Relaxed crystal structures

VReOs6 (P-6m2), relaxed in PBEsol:
{"group": "P-6m2", "cell": {"a": 5.444, "c": 4.317}, "sites": [["V", "1a", 0, 0, 0], ["Re", "1d", "1/3", "2/3", 0.5], ["Os", "3j", 0.5004, 0.4996, 0], ["Os", "3k", 0.8358, 0.1642, 0.5]]}

TaVSi4 (P6422), relaxed in r2SCAN:
{"group": "P6_422", "cell": {"a": 4.673, "c": 12.906}, "sites": [["V", "3c", 0.5, 0, 0], ["Ta", "3d", 0.5, 0, 0.5], ["Si", "6i", 0.1559, 0.3118, 0], ["Si", "6j", 0.164, 0.328, 0.5]]}

Nb2VSi6 (C222), relaxed in r2SCAN:
{"group": "C222", "cell": {"a": 4.691, "b": 8.229, "c": 6.496}, "sites": [["V", "2b", 0, 0.5, 0], ["Nb", "4k", 0.25, 0.25, 0.3346], ["Si", "4g", 0, 0.1578, 0], ["Si", "8l", 0.2434, 0.9227, 0.3269]]}
